Relaxed point defects in HgCdTeS (R3m)

Each is one defect in a periodic cell, named by the atoms that it adds and removes. Nearby atoms may have rearranged, and its site needn't be the most stable one. Unless it was free, the lattice is the bulk crystal's, which may come from another functional.

Hg in place of one Te atom (Cd24Hg25S24Te23, charge +2), relaxed in r2SCAN:
96
Lattice="4.4036 -12.712 -7.2133 8.8071 -10.1696 7.2133 -11.0089 -11.4408 0" pbc="T T T"
Hg -6.476 -24.065 -7.125
S -4.383 -20.325 -4.685
S 6.562 -16.521 -4.701
S -2.206 -24.159 -4.639
S 0.011 -20.359 -4.583
S -2.18 -16.508 -4.602
S 2.173 -16.508 -4.626
S -0.003 -12.729 -4.618
S 4.411 -12.699 -4.604
Cd -4.399 -25.446 -3.971
Cd -0.011 -25.429 -3.985
Cd -6.593 -21.573 -3.998
Cd -2.225 -21.627 -3.975
Cd 2.248 -21.633 -3.978
Cd -4.425 -17.813 -3.955
Cd -2.23 -13.953 -3.951
Cd 0.005 -17.827 -3.947
Cd 4.416 -17.803 -3.947
Cd 2.224 -13.962 -3.938
Cd 0.007 -10.138 -3.943
Te 2.221 -29.282 -1.151
Te 4.485 -25.349 -1.17
Te 6.568 -21.758 -1.192
Te 11.06 -21.722 -1.195
Te 8.801 -17.861 -1.172
Te 4.408 -10.137 -1.153
Te 2.166 -6.353 -1.189
Te -2.312 -6.326 -1.183
Te 0.067 -25.478 -1.141
Te -2.181 -21.625 -1.134
Te 2.164 -21.632 -1.129
Te 4.388 -17.893 -1.115
Te -4.407 -17.798 -1.131
Te -0.024 -17.817 -1.116
Te -6.675 -14 -1.139
Te -2.244 -13.995 -1.122
Te 2.197 -14.02 -1.106
Te 6.672 -14.039 -1.134
Te -4.403 -10.198 -1.133
Te -0.036 -10.147 -1.11
Hg 2.314 -26.731 -0.052
Hg -4.406 -22.908 -0.105
Hg 6.627 -19.191 -0.057
Hg 11.012 -19.141 -0.072
Hg 4.448 -15.318 -0.102
Hg 2.202 -11.435 -0.096
Hg -0.06 -7.562 -0.051
Hg 2.08 -3.81 -0.072
Hg 4.5 -30.434 -0.047
Hg -2.113 -26.777 -0.025
Hg -0.03 -22.962 0.012
Hg -2.233 -19.096 0.017
Hg 2.143 -19.101 0.042
Hg -4.473 -15.258 -0.003
Hg -0.045 -15.272 -0.019
Hg -6.601 -11.482 0.022
Hg -2.207 -11.475 0.03
Hg 4.368 -7.583 -0.029
Hg 6.34 -26.858 0.143
Hg 4.302 -22.829 0.108
Hg 8.832 -22.581 0.115
Hg -4.369 -7.751 0.119
Hg -1.961 -3.932 0.102
S 2.226 -26.698 2.523
S 6.606 -19.079 2.529
S 11.008 -19.09 2.51
S 4.391 -15.261 2.525
S 8.82 -15.28 2.542
S 2.2 -11.457 2.526
S 6.576 -11.461 2.515
S -0.007 -7.621 2.531
S 4.377 -7.609 2.538
S -0.029 -22.899 2.569
S 4.38 -22.864 2.625
S -2.243 -19.086 2.575
S 2.171 -19.064 2.595
S -4.43 -15.251 2.557
S -0.036 -15.274 2.555
S -2.193 -11.457 2.584
Cd 4.39 -12.73 2.814
Cd 2.201 -8.889 3.145
Cd 0.035 -27.996 3.175
Cd -2.224 -24.198 3.154
Cd 2.173 -24.175 3.235
Cd -0.045 -20.36 3.222
Cd -4.464 -20.343 3.151
Cd 4.4 -20.292 3.23
Cd -6.645 -16.493 3.195
Cd -2.247 -16.538 3.221
Cd 2.16 -16.513 3.171
Cd 6.62 -16.535 3.151
Cd 0.001 -12.756 3.175
Hg 4.389 -12.73 5.947
Te 2.35 -16.504 6.036
Te 8.719 -12.598 6.021
Te 0.052 -20.298 6.069

One S vacancy (Cd12Hg12S11Te12, charge -2), loosely relaxed in r2SCAN+rVV10:
47
Lattice="-8.7535 2.5269 -7.1701 -2.1884 -8.8442 -7.1701 -10.9419 1.2635 7.1701" pbc="T T T"
Hg -10.591 -6.124 -12.574
Cd -11.036 -3.679 -11.418
Te -10.936 -3.682 -8.47
Te -15.358 -3.846 -8.354
Te -6.622 -3.819 -8.362
Te -3.892 -7.806 -8.109
Te -8.713 0.538 -8.116
Hg -10.746 -1.125 -7.408
Hg -8.883 -5.123 -7.288
Hg -17.608 -5.065 -7.199
Hg -13.075 -4.859 -7.148
S -4.505 -4.994 -4.751
S -6.582 -1.401 -4.75
S -8.789 -5.067 -4.699
S -15.324 -1.264 -4.693
S -11.015 -1.344 -4.736
S -17.354 -5.073 -4.605
S -13.098 -5.082 -4.609
S -19.64 -1.126 -4.601
Cd -6.499 1.128 -4.24
Cd -4.404 -2.539 -4.051
Cd -6.585 -6.313 -4.037
Cd -13.181 -2.582 -3.962
Cd -17.518 -2.535 -4.038
Cd -8.769 -2.533 -4.03
Cd -15.398 1.254 -3.969
Cd -15.268 -6.343 -3.758
Cd -10.892 -6.288 -3.837
Cd -11.56 0.917 -3.775
Te -6.48 1.221 -1.296
Te -8.839 -2.542 -1.179
Te -4.385 -2.524 -1.191
Te -13.165 -2.463 -1.115
Te -15.285 1.199 -1.121
Te -10.764 1.379 -1.136
Te -11.139 -6.438 -1.012
Hg -15.422 -3.964 -0.205
Hg -17.716 0.006 -0.204
Hg -4.166 0.111 -0.241
Hg -6.606 -3.81 -0.121
Hg -11.019 -3.891 -0.02
Hg -8.583 -0.053 0.011
Hg -12.979 0.092 0.019
S -4.493 -0.01 2.431
S -13.114 0.013 2.571
S -8.771 0.046 2.554
Cd -10.943 -1.209 3.405

One S vacancy (Cd12Hg12S11Te12, charge -1, atomic moments summing to 0.5 μB), loosely relaxed in r2SCAN+rVV10:
47
Lattice="-8.7535 2.5269 -7.1701 -2.1884 -8.8442 -7.1701 -10.9419 1.2635 7.1701" pbc="T T T"
Hg -10.535 -6.086 -12.68
Cd -10.976 -3.625 -11.313
Te -15.368 -3.841 -8.36
Te -6.624 -3.821 -8.352
Te -10.948 -3.71 -8.425
Te -3.899 -7.809 -8.096
Te -8.717 0.535 -8.105
Hg -10.769 -1.119 -7.427
Hg -8.867 -5.12 -7.262
Hg -17.609 -5.084 -7.229
Hg -13.127 -4.898 -7.147
S -4.455 -5.025 -4.757
S -11.011 -1.348 -4.759
S -6.585 -1.34 -4.757
S -8.767 -5.058 -4.685
S -15.333 -1.27 -4.681
S -17.365 -5.073 -4.621
S -13.1 -5.086 -4.609
S -19.645 -1.132 -4.622
Cd -6.434 1.156 -4.14
Cd -6.566 -6.322 -4.034
Cd -13.177 -2.581 -3.966
Cd -17.523 -2.535 -4.021
Cd -8.765 -2.517 -4.033
Cd -4.419 -2.547 -4.048
Cd -15.394 1.254 -3.972
Cd -10.888 -6.287 -3.85
Cd -15.263 -6.346 -3.761
Cd -11.569 0.907 -3.791
Te -6.506 1.219 -1.256
Te -8.833 -2.549 -1.19
Te -4.41 -2.537 -1.199
Te -10.779 1.366 -1.153
Te -13.175 -2.448 -1.124
Te -15.283 1.189 -1.129
Te -11.131 -6.433 -1.021
Hg -4.17 0.088 -0.253
Hg -15.414 -3.961 -0.228
Hg -17.712 0.008 -0.228
Hg -11.031 -3.872 -0.057
Hg -6.618 -3.817 -0.095
Hg -8.634 -0.077 0.011
Hg -12.984 0.095 0.038
S -4.49 -0.01 2.412
S -13.124 0.008 2.586
S -8.772 0.045 2.554
Cd -10.942 -1.199 3.402

One Te vacancy (Cd12Hg12S12Te11, charge +2), relaxed in r2SCAN+rVV10:
47
Lattice="-8.7535 2.5269 -7.1701 -2.1884 -8.8442 -7.1701 -10.9419 1.2635 7.1701" pbc="T T T"
S -10.916 -6.303 -11.66
Cd -10.967 -3.759 -11.079
Te -4.219 -7.457 -8.323
Te -6.641 -3.838 -8.307
Te -11.009 -3.723 -8.26
Te -15.528 -3.597 -8.321
Te -8.565 0.092 -8.322
Hg -8.883 -5.138 -7.259
Hg -13.34 -4.955 -7.342
Hg -10.784 -1.172 -7.214
Hg -17.171 -5.299 -6.974
Hg -4.493 -4.982 -7.04
Hg -6.571 -1.406 -7.045
Hg -15.085 -1.132 -6.964
Hg -9.078 2.35 -6.916
S -13.155 -5.054 -4.708
S -8.797 -5.082 -4.661
Cd -10.988 -6.348 -4.608
S -10.915 -1.233 -4.641
S -13.089 2.533 -4.64
S -4.413 -5.063 -4.539
S -17.495 -5.049 -4.527
S -19.687 -1.252 -4.522
S -6.593 -1.293 -4.542
S -15.263 -1.232 -4.483
Cd -15.279 -6.389 -3.983
Cd -6.622 -6.356 -4.001
Cd -13.039 -2.553 -4.017
Cd -8.816 -2.558 -4.002
Cd -17.459 -2.498 -3.972
Cd -4.39 -2.534 -3.957
Cd -15.294 1.355 -4.017
Cd -10.965 1.247 -3.872
Cd -6.549 1.224 -3.914
Te -8.696 -2.828 -1.152
Te -13.187 -2.608 -1.164
Te -15.425 1.254 -1.163
Te -4.274 -2.469 -1.127
Te -6.553 1.16 -1.093
Te -10.919 1.28 -1.068
Hg -8.79 -0.252 -0.181
Hg -13.169 -0.015 -0.123
Hg -4.232 0.089 -0.041
Hg -10.993 -3.378 0.203
S -13.169 -0.02 2.482
S -8.765 -0.025 2.455
Cd -10.985 -1.188 3.188

One Te vacancy (Cd12Hg12S12Te11, charge -2), loosely relaxed in r2SCAN+rVV10:
47
Lattice="-8.7535 2.5269 -7.1701 -2.1884 -8.8442 -7.1701 -10.9419 1.2635 7.1701" pbc="T T T"
S -10.847 -6.265 -11.732
Cd -10.889 -3.734 -11.102
Te -6.607 -3.806 -8.252
Te -4.031 -7.683 -8.207
Te -15.681 -3.852 -8.247
Te -11.067 -3.639 -8.229
Te -8.662 0.325 -8.202
Hg -18.356 -4.754 -7.368
Hg -8.918 -5.141 -7.345
Hg -13.368 -5.002 -7.247
Hg -21.12 -4.635 -7.169
Hg -10.792 -1.085 -7.123
S -8.774 -5.059 -4.671
S -4.385 -5.065 -4.647
S -17.47 -5.047 -4.623
S -13.144 -5.032 -4.615
S -15.338 -1.265 -4.63
S -6.573 -1.264 -4.639
S -19.678 -1.233 -4.626
S -10.923 -1.219 -4.567
S -13.079 2.524 -4.565
Cd -10.968 -6.322 -4.444
Cd -4.396 -2.544 -3.984
Cd -15.362 -6.317 -3.884
Cd -6.558 -6.306 -3.91
Cd -17.553 -2.549 -3.949
Cd -13.164 -2.467 -3.87
Cd -8.738 -2.514 -3.899
Cd -15.279 1.216 -3.853
Cd -10.838 1.321 -3.92
Cd -6.486 1.282 -3.927
Te -9.02 -2.78 -1.072
Te -12.945 -2.593 -1.068
Te -4.383 -2.541 -1.111
Te -6.462 1.092 -1.053
Te -10.907 1.26 -1.071
Te -15.261 1.471 -1.052
Hg -11.136 -4.675 -0.2
Hg -15.279 -3.799 -0.133
Hg -6.623 -3.793 -0.069
Hg -17.456 0.043 -0.122
Hg -8.774 -0.213 -0.044
Hg -13.231 -0.071 0.003
Hg -4.122 0.016 0.05
S -13.132 -0.005 2.607
S -8.739 -0.011 2.579
Cd -10.965 -1.306 3.292

One Te vacancy (Cd12Hg12S12Te11, charge -1, atomic moments summing to 0.6 μB), relaxed in r2SCAN+rVV10:
47
Lattice="-8.7535 2.5269 -7.1701 -2.1884 -8.8442 -7.1701 -10.9419 1.2635 7.1701" pbc="T T T"
S -10.858 -6.268 -11.768
Cd -10.926 -3.757 -11.072
Te -4.016 -7.685 -8.241
Te -15.67 -3.787 -8.245
Te -6.626 -3.818 -8.228
Te -11.083 -3.627 -8.209
Te -8.657 0.365 -8.238
Hg -8.952 -5.165 -7.352
Hg -18.266 -4.69 -7.277
Hg -13.393 -4.997 -7.243
Hg -15.266 -1.231 -7.152
Hg -10.773 -1.054 -7.125
S -8.794 -5.076 -4.672
S -4.399 -5.08 -4.654
S -17.508 -5.051 -4.607
S -13.16 -5.042 -4.62
S -19.692 -1.263 -4.606
S -15.319 -1.264 -4.569
S -6.597 -1.271 -4.648
S -10.92 -1.224 -4.571
S -13.086 2.525 -4.57
Cd -10.984 -6.339 -4.478
Cd -4.426 -2.557 -4.022
Cd -10.842 1.322 -3.95
Cd -15.377 -6.337 -3.917
Cd -6.573 -6.311 -3.927
Cd -17.543 -2.547 -3.909
Cd -13.13 -2.493 -3.853
Cd -8.752 -2.538 -3.926
Cd -6.531 1.261 -3.902
Cd -15.288 1.243 -3.846
Te -8.926 -2.829 -1.073
Te -4.348 -2.512 -1.14
Te -10.904 1.278 -1.096
Te -12.934 -2.634 -1.042
Te -6.489 1.065 -1.039
Te -15.3 1.485 -1.034
Hg -11.007 -4.624 -0.1
Hg -15.298 -3.817 -0.141
Hg -8.82 -0.253 -0.063
Hg -17.505 0.037 -0.134
Hg -12.33 -7.113 -0.027
Hg -13.197 -0.049 -0.044
Hg -4.111 0.034 0.047
S -13.159 -0.018 2.562
S -8.755 -0.029 2.557
Cd -10.986 -1.3 3.257

One interstitial S atom (Cd12Hg12S13Te12, charge -2), relaxed in r2SCAN+rVV10:
49
Lattice="-8.7535 2.5269 -7.1701 -2.1884 -8.8442 -7.1701 -10.9419 1.2635 7.1701" pbc="T T T"
S -11.002 -6.352 -11.736
Cd -10.581 -3.887 -11.143
Te -4.373 -7.539 -8.361
Te -8.718 -0.018 -8.359
Te -8.713 -7.382 -8.274
Te -10.743 -3.861 -8.274
Te -15.281 -3.782 -8.332
Te -6.567 -3.794 -8.306
Hg -17.514 -5.046 -7.271
Hg -13.04 -5.015 -7.279
Hg -10.931 -1.305 -7.244
Hg -8.875 2.456 -7.093
Hg -4.407 -5.052 -7.031
Hg -6.584 -1.298 -7.03
Hg -8.739 -5.051 -6.677
S -6.666 -3.851 -4.831
S -13.351 -5.061 -4.707
S -17.425 -4.848 -4.701
S -19.478 -1.292 -4.706
S -10.862 -1.297 -4.663
S -15.142 -1.156 -4.699
S -13.116 2.614 -4.663
S -3.885 -5.234 -4.589
S -6.477 -0.75 -4.589
S -9.339 -5.389 -4.292
Cd -4.555 -2.631 -4.063
Cd -11.445 -6.6 -3.951
Cd -15.469 -6.386 -4.03
Cd -6.599 -6.191 -3.996
Cd -13.043 -2.552 -4.022
Cd -8.665 -2.626 -3.998
Cd -11.013 1.22 -3.98
Cd -15.297 1.363 -4.022
Cd -6.47 1.622 -3.975
Cd -17.259 -2.379 -3.916
Te -13.148 -2.558 -1.195
Te -8.727 -2.492 -1.166
Te -4.312 -2.49 -1.202
Te -15.363 1.264 -1.193
Te -11.056 -6.385 -1.09
Te -10.973 1.248 -1.148
Hg -10.935 -3.803 -0.11
Hg -6.517 -3.761 -0.104
Hg -13.198 -0.033 -0.054
Hg -4.404 0.029 -0.073
Hg -8.681 0.064 -0.106
S -8.872 -0.179 2.466
S -13.223 -0.053 2.504
Cd -11.073 -1.357 3.141

One interstitial Te atom (Cd12Hg12S12Te13, charge -2), loosely relaxed in r2SCAN+rVV10:
49
Lattice="-8.7535 2.5269 -7.1701 -2.1884 -8.8442 -7.1701 -10.9419 1.2635 7.1701" pbc="T T T"
S -11.025 -6.423 -11.666
Cd -10.661 -3.954 -11.011
Te -4.394 -7.556 -8.271
Te -15.258 -3.899 -8.286
Te -10.703 -3.958 -8.152
Te -8.746 -0.099 -8.194
Te -8.792 -7.306 -8.12
Hg -11.042 -1.406 -7.226
Hg -17.473 -5.085 -7.073
Hg -13.005 -5.07 -7.109
Hg -4.27 -5.061 -7
Hg -6.54 -1.257 -6.959
Hg -8.883 2.424 -7.043
Hg -8.362 -4.813 -6.726
S -15.202 -1.163 -4.9
S -5.622 -0.564 -4.764
S -13.174 2.58 -4.659
S -13.463 -5.049 -4.591
S -3.751 -5.031 -4.57
S -17.543 -4.814 -4.553
S -19.521 -1.368 -4.57
S -11.073 -1.281 -4.639
Te -6.788 -3.736 -4.538
S -9.699 -5.545 -4.441
Cd -15.601 -6.346 -3.951
Cd -13.243 -2.525 -3.992
Cd -4.055 -2.517 -4.032
Cd -17.227 -2.355 -3.998
Cd -15.268 1.241 -4.022
Cd -7.285 -6.405 -3.86
Cd -11.071 1.235 -3.914
Cd -9.368 -3.025 -3.845
Cd -6.568 1.475 -3.778
Cd -11.719 -6.724 -3.702
Te -13.053 -2.552 -1.174
Te -4.301 -2.466 -1.187
Te -17.248 -2.415 -1.222
Te -15.336 1.326 -1.227
Te -8.822 -2.386 -1.109
Te -11.003 1.253 -1.102
Te -11.033 -6.403 -0.941
Hg -6.59 -3.793 -0.408
Hg -4.484 0.043 -0.079
Hg -13.264 -0.034 -0.033
Hg -10.897 -3.813 0.056
Hg -8.759 0.139 0.094
S -12.866 0.067 2.511
S -8.84 -0.22 2.612
Cd -10.958 -1.462 3.294

S in place of one Hg atom (Cd12Hg11S13Te12, charge +2), relaxed in r2SCAN+rVV10:
48
Lattice="-8.7535 2.5269 -7.1701 -2.1884 -8.8442 -7.1701 -10.9419 1.2635 7.1701" pbc="T T T"
S -10.912 -6.297 -11.671
Cd -10.964 -3.837 -11.117
Te -4.241 -7.637 -8.334
Te -6.696 -3.866 -8.271
Te -15.466 -3.753 -8.298
Te -10.923 -3.598 -8.271
Te -8.756 0.142 -8.34
Hg -13.177 -4.921 -7.269
Hg -8.978 -5.186 -7.169
Hg -4.42 -4.982 -7.154
Hg -6.542 -1.331 -7.157
Hg -17.511 -5.175 -7.056
Hg -15.287 -1.236 -7.106
Hg -11.02 -1.132 -6.992
S -13.137 -5.014 -4.669
S -8.79 -5.07 -4.619
S -4.386 -5.068 -4.609
S -19.694 -1.267 -4.553
S -6.585 -1.258 -4.611
S -15.295 -1.244 -4.574
S -17.505 -5.049 -4.541
S -10.917 -1.214 -4.505
S -13.077 2.531 -4.508
Cd -10.99 -6.338 -4.169
Cd -15.287 -6.319 -4.113
Cd -6.589 -6.296 -3.981
Cd -17.475 -2.504 -3.955
Cd -13.113 -2.517 -3.973
Cd -8.75 -2.549 -3.978
Cd -4.403 -2.537 -4.037
Cd -15.304 1.284 -3.976
Cd -10.843 1.325 -3.861
Cd -6.619 1.276 -3.944
Te -11.009 -6.37 -1.209
Te -4.379 -2.512 -1.172
Te -8.808 -2.673 -1.126
Te -13.157 -2.508 -1.133
Te -15.32 1.228 -1.133
Te -6.4 1.18 -1.099
Te -10.846 1.323 -1.033
Hg -8.674 -0.109 -0.091
Hg -13.06 0.041 -0.015
Hg -11.059 -3.767 0.098
Hg -4.288 -0.102 0.173
S -8.728 -0.018 2.505
S -13.139 -0.004 2.552
Cd -10.929 -1.241 3.049
S -10.866 1.3 6.729

Te in place of one Hg atom (Cd12Hg11S12Te13, charge +2), loosely relaxed in r2SCAN+rVV10:
48
Lattice="-8.7535 2.5269 -7.1701 -2.1884 -8.8442 -7.1701 -10.9419 1.2635 7.1701" pbc="T T T"
S -10.931 -6.305 -11.516
Cd -10.96 -3.776 -11.083
Te -4.4 -7.601 -8.382
Te -8.797 -0.028 -8.392
Te -15.385 -3.753 -8.305
Te -6.623 -3.824 -8.296
Te -10.908 -3.652 -8.26
Hg -13.145 -4.967 -7.259
Hg -8.854 -5.11 -7.175
Hg -17.456 -5.14 -7.091
Hg -4.404 -5.008 -7.145
Hg -6.548 -1.306 -7.149
Hg -15.305 -1.245 -7.117
Hg -11.087 -1.202 -6.994
S -13.133 -5.023 -4.667
S -8.762 -5.055 -4.63
S -4.383 -5.064 -4.607
S -17.511 -5.045 -4.576
S -19.695 -1.274 -4.591
S -6.581 -1.254 -4.611
S -15.301 -1.248 -4.586
S -10.927 -1.233 -4.511
S -13.099 2.53 -4.512
Cd -10.97 -6.33 -4.223
Cd -15.289 -6.318 -4.146
Cd -6.584 -6.299 -3.975
Cd -17.482 -2.507 -3.971
Cd -13.13 -2.525 -3.974
Cd -8.747 -2.545 -3.977
Cd -4.4 -2.535 -4.028
Cd -15.319 1.271 -3.975
Cd -6.563 1.251 -3.912
Cd -10.92 1.278 -3.833
Te -10.828 -6.269 -1.307
Te -4.384 -2.514 -1.172
Te -8.771 -2.607 -1.137
Te -13.15 -2.535 -1.139
Te -6.447 1.228 -1.09
Te -15.343 1.255 -1.138
Te -10.91 1.286 -1.025
Te -13.029 -7.538 -0.18
Hg -8.7 -0.065 -0.084
Hg -13.134 0.003 -0.018
Hg -11.004 -3.735 0.06
Hg -4.393 -0.121 0.172
S -13.144 -0.006 2.549
S -8.734 -0.015 2.506
Cd -10.932 -1.243 3.013

Te in place of one Hg atom (Cd12Hg11S12Te13, charge +1, atomic moments summing to 0.6 μB), loosely relaxed in r2SCAN+rVV10:
48
Lattice="-8.7535 2.5269 -7.1701 -2.1884 -8.8442 -7.1701 -10.9419 1.2635 7.1701" pbc="T T T"
S -10.947 -6.318 -11.64
Cd -10.965 -3.853 -11.114
Te -4.578 -7.67 -8.36
Te -8.937 -0.124 -8.366
Te -15.268 -3.811 -8.299
Te -6.492 -3.745 -8.317
Te -10.88 -3.63 -8.278
Hg -8.73 -5.05 -7.325
Hg -13.022 -5.018 -7.21
Hg -17.393 -5.136 -7.091
Hg -4.404 -5.149 -7.132
Hg -6.671 -1.233 -7.135
Hg -11.213 -1.251 -6.879
S -8.714 -5.024 -4.745
S -4.371 -5.06 -4.595
S -17.531 -5.036 -4.587
S -13.127 -5.04 -4.626
S -19.699 -1.293 -4.596
S -15.299 -1.245 -4.625
S -6.568 -1.249 -4.598
S -10.935 -1.243 -4.432
S -13.114 2.53 -4.426
Cd -10.908 -6.288 -4.178
Cd -15.322 -6.295 -4.066
Cd -6.594 -6.262 -3.968
Cd -8.72 -2.564 -3.968
Cd -17.48 -2.504 -3.986
Cd -4.378 -2.527 -4.024
Cd -13.159 -2.54 -3.935
Cd -15.35 1.254 -3.932
Cd -6.628 1.282 -3.948
Cd -10.863 1.312 -3.819
Te -10.545 -6.113 -1.349
Te -4.424 -2.539 -1.156
Te -13.179 -2.574 -1.105
Te -8.767 -2.483 -1.129
Te -15.386 1.246 -1.1
Te -6.424 1.226 -1.109
Te -10.976 1.252 -1.004
Te -12.954 -7.482 -0.701
Hg -6.642 -3.827 -0.009
Hg -13.21 -0.046 0.023
Hg -8.694 0.058 -0.03
Hg -10.976 -3.698 0.065
Hg -4.508 -0.213 0.295
S -8.746 0.005 2.55
S -13.129 0.004 2.575
Cd -10.929 -1.278 3.092

Hg in place of one S atom (Cd12Hg13S11Te12, charge +2), relaxed in r2SCAN+rVV10:
48
Lattice="-8.7535 2.5269 -7.1701 -2.1884 -8.8442 -7.1701 -10.9419 1.2635 7.1701" pbc="T T T"
Hg -11.04 -6.364 -11.824
Cd -10.867 -3.159 -10.895
Te -11.013 -4.038 -8.286
Te -6.481 -3.733 -8.267
Te -15.426 -3.595 -8.251
Te -4.568 -7.335 -8.233
Te -8.636 -0.308 -8.228
Hg -13.444 -5.068 -7.157
Hg -17.607 -5.009 -7.228
Hg -10.946 -1.538 -7.189
Hg -8.622 -4.967 -7.137
Hg -15.012 -1.085 -7.037
S -17.398 -5.016 -4.651
S -19.606 -1.186 -4.658
S -13.096 -5.093 -4.63
S -8.738 -5.047 -4.605
S -10.977 -1.407 -4.626
S -13.27 2.564 -4.625
S -4.403 -4.996 -4.535
S -15.301 -1.257 -4.537
S -6.524 -1.318 -4.53
Cd -15.247 -6.288 -3.901
Cd -10.895 -6.292 -3.928
Cd -6.59 -6.314 -3.881
Cd -13.186 -2.635 -3.923
Cd -8.761 -2.553 -3.883
Cd -17.494 -2.518 -3.924
Cd -4.342 -2.513 -3.863
Cd -15.435 1.261 -3.923
Cd -11.552 0.908 -3.846
Cd -5.98 1.007 -3.714
Te -10.855 1.304 -1.183
Te -11.139 -6.431 -1.086
Te -8.645 -2.727 -1.084
Te -13.022 -2.391 -1.106
Te -4.142 -2.382 -1.053
Te -15.14 1.303 -1.104
Te -6.81 1.335 -1.107
Hg -10.969 -3.895 -0.066
Hg -8.906 -0.275 0.014
Hg -4.606 0.151 -0.017
Hg -15.15 -3.563 0.122
Hg -17.209 0.048 0.132
Hg -12.965 0.095 0.155
S -8.764 0.046 2.54
S -13.082 0.025 2.671
Cd -10.875 -1.215 3.27
Hg -11.366 1.011 6.556

Hg in place of one S atom (Cd12Hg13S11Te12, charge -2), loosely relaxed in r2SCAN+rVV10:
48
Lattice="-8.7535 2.5269 -7.1701 -2.1884 -8.8442 -7.1701 -10.9419 1.2635 7.1701" pbc="T T T"
Hg -10.017 -5.767 -13.018
Cd -10.997 -3.656 -11.493
Hg -11.292 -6.54 -10.547
Te -10.928 -3.649 -8.457
Te -6.592 -3.807 -8.367
Te -15.287 -3.809 -8.347
Te -3.879 -7.824 -8.109
Te -8.717 0.556 -8.116
Hg -4.51 -5.277 -7.366
Hg -6.83 -1.268 -7.374
Hg -8.864 -5.127 -7.342
Hg -13.026 -5.031 -7.276
Hg -10.747 -1.103 -7.298
Hg -17.523 -5.026 -7.194
S -8.738 -5.046 -4.762
S -13.091 -5.064 -4.666
S -4.503 -4.997 -4.741
S -6.583 -1.399 -4.746
S -11.007 -1.329 -4.657
S -17.286 -5.047 -4.615
S -15.304 -1.257 -4.622
S -19.581 -1.076 -4.615
S -13.217 2.503 -4.642
Cd -6.477 1.155 -4.348
Cd -10.883 -6.283 -4.055
Cd -6.587 -6.325 -4.018
Cd -13.16 -2.589 -3.967
Cd -17.51 -2.528 -4.031
Cd -8.773 -2.542 -4.025
Cd -15.388 1.265 -3.962
Cd -4.503 -2.595 -3.911
Cd -15.226 -6.319 -3.751
Cd -11.497 0.937 -3.564
Te -6.422 1.196 -1.294
Te -10.942 -6.329 -1.248
Te -8.77 -2.493 -1.183
Te -13.171 -2.55 -1.11
Te -4.405 -2.537 -1.081
Te -15.361 1.243 -1.106
Te -11.186 1.117 -0.724
Hg -8.669 0.077 -0.108
Hg -4.135 0.089 -0.103
Hg -10.937 -3.836 -0.023
Hg -6.623 -3.814 -0.02
Hg -13.482 -0.204 0.33
S -8.74 0.038 2.504
S -13.201 -0.039 2.809
Cd -10.897 -1.181 3.414

Hg in place of one S atom (Cd12Hg13S11Te12, charge -4), loosely relaxed in r2SCAN+rVV10:
48
Lattice="-8.7535 2.5269 -7.1701 -2.1884 -8.8442 -7.1701 -10.9419 1.2635 7.1701" pbc="T T T"
Hg -10.911 -6.291 -12.988
Cd -10.836 -3.816 -11.585
Hg -10.91 -6.307 -10.094
Te -10.939 -3.503 -8.364
Te -15.306 -3.785 -8.308
Te -6.605 -3.818 -8.332
Te -4.033 -7.792 -8.226
Te -8.768 0.408 -8.224
Hg -8.936 -5.165 -7.378
Hg -4.474 -5.25 -7.289
Hg -13 -5.07 -7.279
Hg -17.614 -4.992 -7.322
Hg -6.785 -1.251 -7.297
Hg -10.748 -1.116 -7.001
S -13.125 -5.121 -4.678
S -8.774 -5.068 -4.737
S -4.435 -5.074 -4.679
S -17.315 -4.998 -4.706
S -6.613 -1.307 -4.683
S -19.547 -1.118 -4.703
S -15.297 -1.249 -4.616
S -11.019 -1.409 -4.459
Cd -10.871 1.29 -4.423
Cd -6.539 1.359 -4.41
S -13.282 2.527 -4.445
Cd -6.601 -6.297 -3.998
Cd -8.753 -2.572 -3.999
Cd -4.53 -2.615 -3.968
Cd -17.489 -2.517 -4.011
Cd -10.895 -6.29 -3.907
Cd -13.188 -2.648 -3.921
Cd -15.452 1.28 -3.925
Cd -15.308 -6.328 -3.838
Te -6.303 1.111 -1.183
Te -11.187 -6.463 -1.129
Te -13.189 -2.503 -1.071
Te -8.755 -2.516 -1.142
Te -4.32 -2.493 -1.107
Te -15.329 1.199 -1.072
Te -11.067 1.196 -1.136
Hg -10.948 -3.921 -0.145
Hg -8.706 0.124 -0.115
Hg -6.521 -3.755 -0.031
Hg -13.116 0.009 0.232
Hg -4.138 0.086 0.185
S -8.811 0.042 2.488
S -13.23 -0.055 2.741
Cd -10.947 -1.242 3.333

Hg in place of one S atom (Cd12Hg13S11Te12, charge -1, atomic moments summing to 0.5 μB), loosely relaxed in r2SCAN+rVV10:
48
Lattice="-8.7535 2.5269 -7.1701 -2.1884 -8.8442 -7.1701 -10.9419 1.2635 7.1701" pbc="T T T"
Hg -10.172 -5.852 -13.038
Cd -10.928 -3.591 -11.386
Hg -11.262 -6.53 -10.361
Te -15.307 -3.807 -8.358
Te -6.596 -3.808 -8.356
Te -10.934 -3.666 -8.439
Te -3.892 -7.815 -8.096
Te -8.716 0.542 -8.097
Hg -4.486 -5.251 -7.377
Hg -6.795 -1.258 -7.388
Hg -8.849 -5.116 -7.318
Hg -13.076 -5.046 -7.269
Hg -10.778 -1.077 -7.323
Hg -17.531 -5.044 -7.23
S -13.089 -5.069 -4.67
S -8.732 -5.041 -4.748
S -4.448 -5.036 -4.743
S -11.002 -1.33 -4.695
S -6.592 -1.329 -4.75
S -13.213 2.509 -4.68
S -17.312 -5.048 -4.634
S -15.313 -1.261 -4.626
S -19.594 -1.093 -4.634
Cd -6.388 1.181 -4.223
Cd -10.877 -6.283 -4.024
Cd -6.575 -6.323 -4.025
Cd -13.157 -2.586 -3.98
Cd -4.504 -2.592 -3.954
Cd -17.506 -2.523 -4.016
Cd -8.768 -2.53 -4.029
Cd -15.382 1.269 -3.975
Cd -15.217 -6.314 -3.763
Cd -11.489 0.941 -3.64
Te -6.438 1.196 -1.266
Te -10.969 -6.345 -1.219
Te -8.773 -2.511 -1.193
Te -4.427 -2.552 -1.127
Te -13.17 -2.528 -1.124
Te -15.338 1.227 -1.121
Te -11.196 1.114 -0.795
Hg -10.952 -3.833 -0.06
Hg -8.713 0.043 -0.106
Hg -4.124 0.043 -0.128
Hg -6.631 -3.82 -0.014
Hg -13.434 -0.181 0.335
S -8.743 0.041 2.497
S -13.192 -0.034 2.813
Cd -10.886 -1.172 3.406
